Relaxed structures: Fd-3m Ge(100) on Fm-3m CaS(100)

1 cell of Ge(100) on 1 of CaS(100), with [01-1] along [011]; the film is strained by +0.5% and +0.5% in the plane and −0.4% along its normal. The learned potential PET-MAD placed the film on the substrate, for up to three pairs of terminations. DFT then relaxed up to 6 Å on each side of the interface, with the rest of the substrate held and the rest of the film rigid, and the same atoms of each slab alone.

The interface (Ca7Ge16H2S7), relaxed in r2SCAN+rVV10:
32
Lattice="4.0193 0 0 0 4.0193 0 0 0 56" pbc="T T F"
S 2.013 2.008 7.442
Ca 0.003 4.017 7.524
Ca 2.012 2.009 10.282
S 0.001 4.019 10.317
Ca 0 0 13.14
S 2.01 2.01 13.14
S 0 0 15.982
Ca 2.01 2.01 15.982
Ca 0 0 18.824
S 2.01 2.01 18.824
Ca 2.013 2.008 21.634
S 0.003 0.001 21.673
S 2.016 2.096 24.414
Ca 0.006 0.028 24.553
Ge 2.019 1.083 26.711
Ge 0.01 1.962 27.907
Ge 0.012 3.96 29.363
Ge 2.021 3.912 30.783
Ge 2.021 1.904 32.201
Ge 0.012 1.904 33.61
Ge 0.012 3.914 35.019
Ge 2.021 3.914 36.429
Ge 2.021 1.904 37.838
Ge 0.012 1.904 39.247
Ge 0.012 3.914 40.657
Ge 2.021 3.914 42.066
Ge 2.026 1.905 43.477
Ge 0.017 1.906 44.892
Ge 0.017 3.916 46.296
Ge 2.028 3.927 47.667
H 2.022 1.107 48.598
H 2.026 2.739 48.614

The strained slab of Fd-3m Ge(100) alone (Ge16H2), relaxed in r2SCAN+rVV10:
18
Lattice="4.0193 0 0 0 4.0193 0 0 0 35.84" pbc="T T F"
Ge 2.022 2.67 7.004
Ge 0.013 1.86 8.235
Ge 0.012 3.896 9.706
Ge 2.022 3.899 11.135
Ge 2.023 1.891 12.555
Ge 0.013 1.891 13.964
Ge 0.013 3.901 15.373
Ge 2.023 3.901 16.783
Ge 2.023 1.891 18.192
Ge 0.013 1.891 19.601
Ge 0.013 3.901 21.011
Ge 2.023 3.901 22.42
Ge 2.028 1.892 23.831
Ge 0.019 1.892 25.246
Ge 0.018 3.902 26.65
Ge 2.03 3.914 28.021
H 2.024 1.094 28.952
H 2.027 2.726 28.968
